Relaxed structures from a DFT study of interstitial B in SiC (P63mc)

They can include metastable forms and reference structures, such as a clean host or a free molecule. Learned potentials proposed many of the starting structures, and made any amorphous part.

A periodic cell (BC200Si200, charge +2, net moment 1 μB), relaxed in DD-r2SCAN (15.1% exact exchange):
401
Lattice="15.3472 0 0 -7.6736 13.291 0 0 0 20.0951" pbc="T T T"
C -0.001 0.003 1.88
C 3.07 0.003 1.88
C 6.136 -0.001 1.885
C 9.208 0 1.884
C 12.28 -0.001 1.885
C -1.535 2.658 1.881
C 1.534 2.659 1.882
C 4.604 2.658 1.881
C 7.673 2.661 1.885
C 10.743 2.661 1.885
C -3.068 5.314 1.88
C 0 5.316 1.882
C 3.069 5.316 1.882
C 6.137 5.314 1.88
C 9.208 5.32 1.878
C -4.588 7.966 1.856
C -1.532 7.974 1.88
C 1.534 7.975 1.881
C 4.601 7.974 1.88
C 7.657 7.966 1.856
C -3.072 10.631 1.878
C -0.002 10.632 1.885
C 3.071 10.632 1.885
C 6.141 10.631 1.878
C -6.139 10.651 1.856
Si 9.208 7.104 2.438
Si -4.618 9.739 2.438
Si 7.687 9.739 2.438
Si -0.001 1.777 2.506
Si 3.07 1.777 2.506
Si 6.137 1.773 2.507
Si 9.208 1.773 2.508
Si 12.279 1.773 2.507
Si -1.531 4.428 2.506
Si 1.534 4.431 2.508
Si 4.6 4.428 2.506
Si 7.672 4.433 2.5
Si 10.744 4.433 2.5
Si -3.058 7.082 2.488
Si 0.004 7.087 2.506
Si 3.065 7.087 2.506
Si 6.127 7.082 2.488
Si -1.537 9.745 2.5
Si 1.534 9.745 2.507
Si 4.606 9.745 2.5
Si -6.139 12.418 2.488
Si -3.073 12.405 2.5
Si -0.001 12.405 2.508
Si 3.069 12.405 2.508
Si 6.142 12.405 2.5
B 9.208 8.861 4.138
C -0.002 1.777 4.4
C 3.071 1.777 4.4
C 6.137 1.773 4.401
C 9.208 1.776 4.4
C 12.279 1.773 4.401
C -1.532 4.427 4.4
C 1.534 4.431 4.401
C 4.601 4.427 4.4
C 7.68 4.456 4.4
C 10.736 4.456 4.4
C -3.041 7.072 4.393
C 0.004 7.088 4.4
C 3.065 7.088 4.4
C 6.11 7.072 4.393
C 9.208 7.213 4.379
C -4.712 9.685 4.379
C -1.561 9.74 4.4
C 1.534 9.746 4.401
C 4.63 9.74 4.4
C 7.781 9.685 4.379
C -6.139 12.438 4.393
C -3.088 12.386 4.4
C -0.003 12.404 4.4
C 3.072 12.404 4.4
C 6.157 12.386 4.4
Si -0.01 0.023 5.03
Si 3.078 0.023 5.03
Si 9.208 0 5.023
Si -1.535 2.659 5.025
Si 1.534 2.663 5.025
Si 4.604 2.659 5.025
Si 7.677 2.658 5.024
Si 10.739 2.658 5.024
Si -3.055 5.297 5.03
Si 0.003 5.315 5.025
Si 3.066 5.315 5.025
Si 6.124 5.297 5.03
Si 9.208 5.306 5.045
Si -1.511 7.971 5.03
Si 1.534 7.975 5.025
Si 4.58 7.971 5.03
Si -3.061 10.638 5.045
Si -0.002 10.636 5.024
Si 3.071 10.636 5.024
Si 6.13 10.638 5.045
Si -1.533 13.288 5.024
Si 4.602 13.288 5.024
Si -4.485 7.906 5.117
Si 7.554 7.906 5.117
Si -6.139 10.771 5.117
C 0 0.003 6.91
C 3.069 0.003 6.91
C 6.136 -0.001 6.905
C 9.208 0 6.904
C 12.28 -0.001 6.905
C -1.534 2.659 6.907
C 1.534 2.659 6.907
C 4.603 2.659 6.907
C 7.673 2.662 6.905
C 10.743 2.662 6.905
C -3.068 5.316 6.91
C 0 5.316 6.907
C 3.069 5.316 6.907
C 6.137 5.316 6.91
C 9.208 5.331 6.91
C -4.595 7.97 6.939
C -1.533 7.974 6.91
C 1.534 7.974 6.907
C 4.602 7.974 6.91
C 7.664 7.97 6.939
C -6.139 10.643 6.939
C -3.082 10.626 6.91
C -0.003 10.631 6.905
C 3.072 10.631 6.905
C 6.151 10.626 6.91
Si 1.534 0.894 7.545
Si 4.606 0.891 7.543
Si 7.674 0.886 7.537
Si 10.742 0.886 7.537
Si 13.81 0.891 7.543
Si 0.001 3.545 7.541
Si 3.068 3.545 7.541
Si 6.136 3.54 7.543
Si 9.208 3.538 7.54
Si 12.28 3.54 7.543
Si -1.529 6.199 7.545
Si 1.534 6.202 7.541
Si 4.597 6.199 7.545
Si 0.005 8.861 7.543
Si 3.064 8.861 7.543
Si -1.529 11.522 7.54
Si 1.534 11.52 7.537
Si 4.598 11.522 7.54
Si 7.664 6.185 7.564
Si 10.752 6.185 7.564
Si -3.049 8.862 7.564
Si 6.118 8.862 7.564
Si 9.208 8.861 7.557
Si -4.594 11.536 7.564
Si 7.663 11.536 7.564
C 1.534 0.887 9.429
C 4.604 0.887 9.427
C 7.673 0.886 9.423
C 10.743 0.886 9.423
C 13.812 0.887 9.427
C 0 3.545 9.427
C 3.069 3.545 9.427
C 6.138 3.544 9.427
C 9.208 3.546 9.424
C 12.278 3.544 9.427
C -1.535 6.203 9.429
C 1.534 6.203 9.427
C 4.604 6.203 9.429
C 7.673 6.2 9.437
C 10.743 6.2 9.437
C -3.067 8.862 9.437
C 0 8.861 9.427
C 3.069 8.861 9.427
C 6.136 8.862 9.437
C 9.208 8.861 9.43
C -4.603 11.521 9.437
C -1.537 11.518 9.424
C 1.534 11.519 9.423
C 4.605 11.518 9.424
C 7.672 11.521 9.437
Si 9.208 0 10.049
Si -0.001 0.006 10.057
Si 3.07 0.006 10.057
Si 6.139 0.002 10.051
Si 12.277 0.002 10.051
Si -1.534 2.659 10.052
Si 1.534 2.661 10.052
Si 4.603 2.659 10.052
Si 7.672 2.657 10.051
Si 10.744 2.657 10.051
Si -3.065 5.313 10.057
Si 0.002 5.315 10.052
Si 3.067 5.315 10.052
Si 6.134 5.313 10.057
Si 9.208 5.312 10.06
Si -4.602 7.973 10.06
Si -1.529 7.972 10.057
Si 1.534 7.973 10.052
Si 4.598 7.972 10.057
Si 7.671 7.973 10.06
Si -6.139 10.636 10.06
Si -3.066 10.635 10.06
Si 0.001 10.633 10.051
Si 3.068 10.633 10.051
Si 6.135 10.635 10.06
C 0 0.001 11.934
C 3.069 0.001 11.934
C 6.139 0 11.93
C 9.208 0 11.93
C 12.277 0 11.93
C -1.535 2.658 11.932
C 1.534 2.659 11.932
C 4.604 2.658 11.932
C 7.674 2.658 11.93
C 10.742 2.658 11.93
C -3.069 5.316 11.934
C 0 5.316 11.932
C 3.069 5.316 11.932
C 6.138 5.316 11.934
C 9.208 5.315 11.935
C -4.604 7.975 11.934
C -1.534 7.974 11.934
C 1.534 7.975 11.932
C 4.603 7.974 11.934
C 7.673 7.975 11.934
C -6.139 10.633 11.934
C -3.069 10.634 11.935
C 0 10.634 11.93
C 3.069 10.634 11.93
C 6.138 10.634 11.935
Si 0 1.774 12.563
Si 3.069 1.774 12.563
Si 6.139 1.772 12.561
Si 9.208 1.772 12.561
Si 12.277 1.772 12.561
Si -1.533 4.43 12.563
Si 1.534 4.431 12.562
Si 4.602 4.43 12.563
Si 7.672 4.429 12.563
Si 10.744 4.429 12.563
Si -3.068 7.088 12.563
Si 0.001 7.088 12.563
Si 3.068 7.088 12.563
Si 6.137 7.088 12.563
Si 9.208 7.088 12.564
Si -4.603 9.748 12.564
Si -1.533 9.747 12.563
Si 1.534 9.747 12.561
Si 4.602 9.747 12.563
Si 7.672 9.748 12.564
Si -6.139 12.407 12.563
Si -3.068 12.407 12.563
Si 0 12.406 12.561
Si 3.068 12.406 12.561
Si 6.137 12.407 12.563
C 6.139 1.772 14.449
C 9.208 1.772 14.449
C 12.277 1.772 14.449
C 7.673 4.43 14.45
C 10.743 4.43 14.45
C -3.069 7.088 14.45
C 6.138 7.088 14.45
C 9.208 7.088 14.45
C -4.604 9.747 14.45
C -1.534 9.747 14.45
C 1.534 9.747 14.449
C 4.603 9.747 14.45
C 7.673 9.747 14.45
C -6.139 12.406 14.45
C -3.069 12.406 14.45
C 0 12.405 14.449
C 3.069 12.405 14.449
C 6.138 12.406 14.45
C 0 1.773 14.45
C 3.069 1.773 14.45
C -1.534 4.43 14.45
C 1.534 4.431 14.45
C 4.603 4.43 14.45
C 0 7.088 14.45
C 3.068 7.088 14.45
Si -0.001 0.002 15.069
Si 3.07 0.002 15.069
Si 6.139 0.001 15.07
Si 9.208 0 15.07
Si 12.277 0.001 15.07
Si -1.535 2.658 15.07
Si 1.534 2.659 15.07
Si 4.604 2.658 15.07
Si 7.673 2.657 15.07
Si 10.743 2.657 15.07
Si -3.069 5.315 15.069
Si 0 5.316 15.07
Si 3.069 5.316 15.07
Si 6.137 5.315 15.069
Si 9.208 5.315 15.068
Si -4.604 7.974 15.068
Si -1.533 7.974 15.069
Si 1.534 7.975 15.07
Si 4.602 7.974 15.069
Si 7.673 7.974 15.068
Si -6.139 10.634 15.068
Si -3.068 10.634 15.068
Si 0.001 10.634 15.07
Si 3.068 10.634 15.07
Si 6.137 10.634 15.068
C -0.001 0.002 16.952
C 3.069 0.002 16.952
C 6.139 0.001 16.955
C 9.208 0 16.956
C 12.277 0.001 16.955
C -1.535 2.658 16.954
C 1.534 2.659 16.954
C 4.604 2.658 16.954
C 7.673 2.658 16.955
C 10.743 2.658 16.955
C -3.068 5.316 16.952
C 0 5.316 16.954
C 3.069 5.316 16.954
C 6.137 5.316 16.952
C 9.208 5.315 16.951
C -4.603 7.974 16.952
C -1.533 7.974 16.952
C 1.534 7.975 16.954
C 4.602 7.974 16.952
C 7.672 7.974 16.952
C -6.139 10.634 16.952
C -3.068 10.634 16.951
C 0 10.633 16.955
C 3.069 10.633 16.955
C 6.137 10.634 16.951
Si 1.534 0.887 17.578
Si 4.605 0.887 17.579
Si 7.674 0.886 17.581
Si 10.743 0.886 17.581
Si 13.811 0.887 17.579
Si 0 3.545 17.58
Si 3.069 3.545 17.58
Si 6.138 3.543 17.579
Si 9.208 3.543 17.578
Si 12.278 3.543 17.579
Si -1.534 6.202 17.578
Si 1.534 6.203 17.58
Si 4.603 6.202 17.578
Si 7.672 6.2 17.572
Si 10.744 6.2 17.572
Si -3.067 8.862 17.572
Si 0.001 8.861 17.579
Si 3.068 8.861 17.579
Si 6.136 8.862 17.572
Si 9.208 8.861 17.571
Si -4.602 11.521 17.572
Si -1.533 11.52 17.578
Si 1.534 11.519 17.581
Si 4.602 11.52 17.578
Si 7.671 11.521 17.572
C 1.534 0.887 19.471
C 4.605 0.887 19.472
C 7.673 0.886 19.475
C 10.743 0.886 19.475
C 13.812 0.887 19.472
C 0 3.544 19.473
C 3.069 3.544 19.473
C 6.138 3.544 19.472
C 9.208 3.543 19.472
C 12.278 3.544 19.472
C -1.535 6.202 19.471
C 1.534 6.203 19.473
C 4.603 6.202 19.471
C 7.672 6.199 19.464
C 10.744 6.199 19.464
C -3.066 8.862 19.464
C 0.001 8.861 19.472
C 3.068 8.861 19.472
C 6.135 8.862 19.464
C 9.208 8.861 19.465
C -4.601 11.522 19.464
C -1.534 11.52 19.472
C 1.534 11.519 19.475
C 4.603 11.52 19.472
C 7.67 11.522 19.464
Si -0.001 0.004 20.084
Si 3.07 0.004 20.084
Si 6.138 0.001 20.09
Si 9.208 0 20.091
Si 12.278 0.001 20.09
Si -1.534 2.659 20.088
Si 1.534 2.66 20.089
Si 4.603 2.659 20.088
Si 7.673 2.658 20.09
Si 10.744 2.658 20.09
Si -3.067 5.314 20.084
Si 0.001 5.316 20.089
Si 3.068 5.316 20.089
Si 6.136 5.314 20.084
Si 9.208 5.314 20.077
Si -4.597 7.97 20.06
Si -1.532 7.974 20.084
Si 1.534 7.974 20.088
Si 4.6 7.974 20.084
Si 7.666 7.97 20.06
Si -6.139 10.642 20.06
Si -3.068 10.634 20.077
Si 0 10.632 20.09
Si 3.069 10.632 20.09
Si 6.137 10.634 20.077

A periodic cell (BC200Si200, charge +1), relaxed in DD-r2SCAN (15.1% exact exchange):
401
Lattice="15.3472 0 0 -7.6736 13.291 0 0 0 20.0951" pbc="T T T"
Si 9.208 0 -0.002
C -4.565 7.952 1.836
C 7.634 7.952 1.836
C -6.139 10.679 1.836
C -0.003 0.007 1.881
C 3.072 0.007 1.881
C 9.208 0 1.885
C -1.535 2.659 1.882
C 1.534 2.659 1.883
C 4.604 2.659 1.882
C 7.673 2.664 1.886
C 10.742 2.664 1.886
C -3.066 5.311 1.881
C 0 5.317 1.883
C 3.069 5.317 1.883
C 6.134 5.311 1.881
C 9.208 5.34 1.883
C -1.528 7.974 1.881
C 1.534 7.975 1.882
C 4.596 7.974 1.881
C -3.09 10.622 1.883
C -0.005 10.631 1.886
C 3.073 10.631 1.886
C 6.159 10.622 1.883
C -1.539 13.289 1.886
C 4.608 13.289 1.886
Si -0.003 1.775 2.506
Si 3.071 1.775 2.506
Si 6.138 1.773 2.507
Si 9.208 1.775 2.507
Si 12.278 1.773 2.507
Si -1.534 4.428 2.506
Si 1.534 4.431 2.508
Si 4.602 4.428 2.506
Si 7.681 4.444 2.499
Si 10.735 4.444 2.499
Si -3.058 7.082 2.485
Si 0.003 7.089 2.506
Si 3.066 7.089 2.506
Si 6.127 7.082 2.485
Si 9.208 7.171 2.471
Si -4.675 9.706 2.47
Si -1.551 9.747 2.499
Si 1.534 9.746 2.507
Si 4.619 9.747 2.499
Si 7.744 9.706 2.471
Si -6.139 12.419 2.485
Si -3.077 12.392 2.499
Si -0.003 12.404 2.507
Si 3.071 12.404 2.507
Si 6.146 12.392 2.499
B 9.208 8.861 3.965
C -0.002 1.776 4.401
C 3.07 1.776 4.401
C 6.138 1.773 4.401
C 9.208 1.776 4.401
C 12.278 1.773 4.401
C -1.533 4.428 4.401
C 1.534 4.431 4.401
C 4.601 4.428 4.401
C 7.68 4.454 4.401
C 10.735 4.454 4.401
C -3.048 7.076 4.394
C 0.003 7.088 4.401
C 3.065 7.088 4.401
C 6.117 7.076 4.394
C 9.208 7.181 4.395
C -4.685 9.701 4.395
C -1.559 9.742 4.401
C 1.534 9.746 4.401
C 4.627 9.742 4.401
C 7.753 9.701 4.395
C -6.139 12.43 4.394
C -3.087 12.388 4.401
C -0.003 12.404 4.401
C 3.072 12.404 4.401
C 6.155 12.388 4.401
Si -0.007 0.017 5.026
Si 3.076 0.017 5.026
Si 9.208 0 5.021
Si -1.535 2.659 5.023
Si 1.534 2.661 5.023
Si 4.604 2.659 5.023
Si 7.676 2.661 5.022
Si 10.739 2.661 5.022
Si -3.059 5.303 5.026
Si 0.002 5.315 5.023
Si 3.067 5.315 5.023
Si 6.128 5.303 5.026
Si 9.208 5.317 5.041
Si -1.518 7.973 5.026
Si 1.534 7.975 5.023
Si 4.586 7.973 5.026
Si -3.07 10.633 5.042
Si -0.004 10.635 5.022
Si 3.073 10.635 5.022
Si 6.139 10.633 5.041
Si -1.536 13.287 5.022
Si 4.604 13.287 5.022
Si -4.507 7.919 5.109
Si 7.576 7.919 5.109
Si -6.139 10.745 5.109
C 0 0.002 6.91
C 3.069 0.002 6.91
C 6.136 -0.001 6.905
C 9.208 0 6.905
C 12.279 -0.001 6.905
C -1.535 2.659 6.907
C 1.534 2.659 6.907
C 4.603 2.659 6.907
C 7.673 2.661 6.905
C 10.743 2.661 6.905
C -3.068 5.316 6.91
C 0 5.317 6.907
C 3.068 5.317 6.907
C 6.137 5.316 6.91
C 9.208 5.325 6.914
C -4.598 7.971 6.94
C -1.534 7.974 6.91
C 1.534 7.974 6.907
C 4.602 7.974 6.91
C 7.666 7.971 6.94
C -6.139 10.641 6.94
C -3.077 10.629 6.914
C -0.003 10.632 6.905
C 3.071 10.632 6.905
C 6.146 10.629 6.914
Si 1.534 0.892 7.542
Si 4.606 0.89 7.54
Si 7.674 0.886 7.535
Si 10.742 0.886 7.535
Si 13.81 0.89 7.54
Si 0 3.545 7.539
Si 3.068 3.545 7.539
Si 6.136 3.541 7.54
Si 9.208 3.539 7.54
Si 12.279 3.541 7.54
Si -1.531 6.2 7.542
Si 1.534 6.202 7.539
Si 4.599 6.2 7.542
Si 0.004 8.861 7.54
Si 3.065 8.861 7.54
Si -1.53 11.522 7.54
Si 1.534 11.52 7.535
Si 4.599 11.522 7.54
Si 7.666 6.187 7.561
Si 10.749 6.187 7.561
Si -3.052 8.863 7.561
Si 6.121 8.863 7.561
Si 9.208 8.861 7.556
Si -4.594 11.533 7.561
Si 7.662 11.533 7.561
C 1.534 0.887 9.428
C 4.604 0.887 9.427
C 7.673 0.887 9.424
C 10.743 0.887 9.424
C 13.812 0.887 9.427
C 0 3.545 9.426
C 3.069 3.545 9.426
C 6.138 3.544 9.427
C 9.208 3.545 9.426
C 12.277 3.544 9.427
C -1.535 6.203 9.428
C 1.534 6.203 9.426
C 4.603 6.203 9.428
C 7.672 6.201 9.437
C 10.743 6.201 9.437
C -3.068 8.862 9.437
C 0 8.861 9.427
C 3.069 8.861 9.427
C 6.136 8.862 9.437
C 9.208 8.861 9.432
C -4.603 11.521 9.437
C -1.536 11.519 9.426
C 1.534 11.519 9.424
C 4.604 11.519 9.426
C 7.671 11.521 9.437
Si 6.139 0.002 10.05
Si 9.208 0 10.048
Si 12.276 0.002 10.05
Si 7.672 2.657 10.05
Si 10.743 2.657 10.05
Si 0.001 10.633 10.05
Si 3.067 10.633 10.05
Si -0.001 0.006 10.055
Si 3.07 0.006 10.055
Si -1.534 2.659 10.051
Si 1.534 2.66 10.051
Si 4.603 2.659 10.051
Si -3.066 5.314 10.055
Si 0.001 5.316 10.051
Si 3.067 5.316 10.051
Si 6.134 5.314 10.055
Si 9.208 5.312 10.058
Si -4.602 7.974 10.059
Si -1.53 7.973 10.055
Si 1.534 7.974 10.051
Si 4.599 7.973 10.055
Si 7.671 7.974 10.059
Si -6.139 10.636 10.059
Si -3.066 10.635 10.058
Si 6.134 10.635 10.058
C -0.001 0.002 11.934
C 3.069 0.002 11.934
C 6.139 0.001 11.931
C 9.208 0 11.93
C 12.277 0.001 11.931
C -1.535 2.659 11.931
C 1.534 2.659 11.932
C 4.604 2.659 11.931
C 7.673 2.658 11.931
C 10.742 2.658 11.931
C -3.069 5.316 11.934
C 0 5.317 11.932
C 3.068 5.317 11.932
C 6.137 5.316 11.934
C 9.208 5.316 11.935
C -4.605 7.975 11.934
C -1.534 7.975 11.934
C 1.534 7.975 11.931
C 4.602 7.975 11.934
C 7.673 7.975 11.934
C -6.139 10.633 11.934
C -3.069 10.634 11.935
C 0 10.634 11.931
C 3.068 10.634 11.931
C 6.137 10.634 11.935
Si 0 1.774 12.562
Si 3.069 1.774 12.562
Si 6.138 1.773 12.561
Si 9.208 1.772 12.561
Si 12.277 1.773 12.561
Si -1.534 4.43 12.562
Si 1.534 4.431 12.562
Si 4.602 4.43 12.562
Si 7.672 4.429 12.563
Si 10.744 4.429 12.563
Si -3.068 7.088 12.563
Si 0.001 7.088 12.562
Si 3.067 7.088 12.562
Si 6.137 7.088 12.563
Si 9.208 7.088 12.564
Si -4.604 9.748 12.564
Si -1.533 9.747 12.563
Si 1.534 9.747 12.561
Si 4.601 9.747 12.563
Si 7.672 9.748 12.564
Si -6.139 12.407 12.563
Si -3.069 12.407 12.563
Si 0 12.406 12.561
Si 3.068 12.406 12.561
Si 6.137 12.407 12.563
C 0 1.774 14.449
C 3.069 1.774 14.449
C 6.138 1.773 14.45
C 9.208 1.772 14.45
C 12.277 1.773 14.45
C -1.534 4.43 14.449
C 1.534 4.431 14.45
C 4.603 4.43 14.449
C 7.672 4.43 14.449
C 10.743 4.43 14.449
C -3.069 7.088 14.449
C 0 7.088 14.449
C 3.068 7.088 14.449
C 6.138 7.088 14.449
C 9.208 7.088 14.449
C -4.604 9.747 14.449
C -1.534 9.747 14.449
C 1.534 9.747 14.45
C 4.602 9.747 14.449
C 7.673 9.747 14.449
C -6.139 12.406 14.449
C -3.069 12.407 14.449
C 0 12.406 14.45
C 3.069 12.406 14.45
C 6.138 12.407 14.449
Si -0.001 0.002 15.07
Si 3.069 0.002 15.07
Si 6.139 0.001 15.071
Si 9.208 0 15.072
Si 12.277 0.001 15.071
Si -1.535 2.659 15.071
Si 1.534 2.659 15.071
Si 4.603 2.659 15.071
Si 7.673 2.658 15.071
Si 10.743 2.658 15.071
Si -3.069 5.316 15.07
Si 0 5.316 15.071
Si 3.068 5.316 15.071
Si 6.137 5.316 15.069
Si 9.208 5.315 15.068
Si -4.604 7.975 15.069
Si -1.534 7.975 15.07
Si 1.534 7.975 15.071
Si 4.602 7.975 15.069
Si 7.672 7.975 15.069
Si -6.139 10.634 15.069
Si -3.068 10.634 15.068
Si 0 10.634 15.071
Si 3.068 10.634 15.071
Si 6.137 10.634 15.068
C 9.208 5.315 16.948
C -3.068 10.634 16.948
C 6.136 10.634 16.948
C -0.001 0.002 16.951
C 3.069 0.002 16.951
C 6.139 0.001 16.955
C 9.208 0 16.956
C 12.277 0.001 16.955
C -1.535 2.659 16.954
C 1.534 2.659 16.954
C 4.603 2.659 16.954
C 7.673 2.658 16.955
C 10.742 2.658 16.955
C -3.068 5.315 16.951
C 0 5.317 16.954
C 3.068 5.317 16.954
C 6.137 5.315 16.951
C -4.604 7.974 16.95
C -1.533 7.974 16.951
C 1.534 7.975 16.954
C 4.602 7.974 16.951
C 7.672 7.974 16.95
C -6.139 10.635 16.95
C 0 10.634 16.955
C 3.068 10.634 16.955
Si 1.534 0.887 17.58
Si 4.604 0.887 17.581
Si 7.673 0.887 17.584
Si 10.743 0.887 17.584
Si 13.811 0.887 17.581
Si -0.001 3.545 17.582
Si 3.069 3.545 17.582
Si 6.138 3.544 17.581
Si 9.208 3.545 17.582
Si 12.277 3.544 17.581
Si -1.535 6.203 17.58
Si 1.534 6.203 17.582
Si 4.603 6.203 17.58
Si 7.673 6.199 17.574
Si 10.742 6.199 17.574
Si -3.067 8.863 17.574
Si 0 8.861 17.581
Si 3.068 8.861 17.581
Si 6.135 8.863 17.574
Si 9.208 8.861 17.575
Si -4.602 11.521 17.574
Si -1.535 11.519 17.582
Si 1.534 11.519 17.584
Si 4.603 11.519 17.582
Si 7.67 11.521 17.574
C 1.534 0.887 19.471
C 4.604 0.887 19.472
C 7.673 0.887 19.476
C 10.743 0.887 19.476
C 13.811 0.887 19.472
C -0.001 3.545 19.473
C 3.069 3.545 19.473
C 6.138 3.544 19.472
C 9.208 3.546 19.473
C 12.278 3.544 19.472
C -1.535 6.203 19.471
C 1.534 6.203 19.473
C 4.603 6.203 19.471
C 7.672 6.197 19.459
C 10.743 6.197 19.459
C -3.064 8.864 19.459
C 0 8.861 19.472
C 3.068 8.861 19.472
C 6.133 8.864 19.459
C 9.208 8.861 19.465
C -4.6 11.523 19.459
C -1.536 11.519 19.473
C 1.534 11.519 19.476
C 4.605 11.519 19.473
C 7.668 11.523 19.459
Si -0.002 0.001 20.087
Si 3.07 0.001 20.087
Si 6.137 -0.001 20.093
Si 12.278 -0.001 20.093
Si -1.535 2.658 20.09
Si 1.534 2.659 20.091
Si 4.604 2.659 20.09
Si 7.674 2.66 20.093
Si 10.742 2.66 20.093
Si -3.07 5.315 20.087
Si 0 5.317 20.091
Si 3.069 5.317 20.091
Si 6.138 5.315 20.087
Si 9.208 5.32 20.091
Si -4.593 7.968 20.063
Si -1.534 7.976 20.087
Si 1.534 7.975 20.09
Si 4.602 7.976 20.087
Si 7.661 7.968 20.063
Si -6.139 10.647 20.063
Si -3.073 10.632 20.091
Si -0.002 10.633 20.093
Si 3.07 10.633 20.093
Si 6.141 10.632 20.091
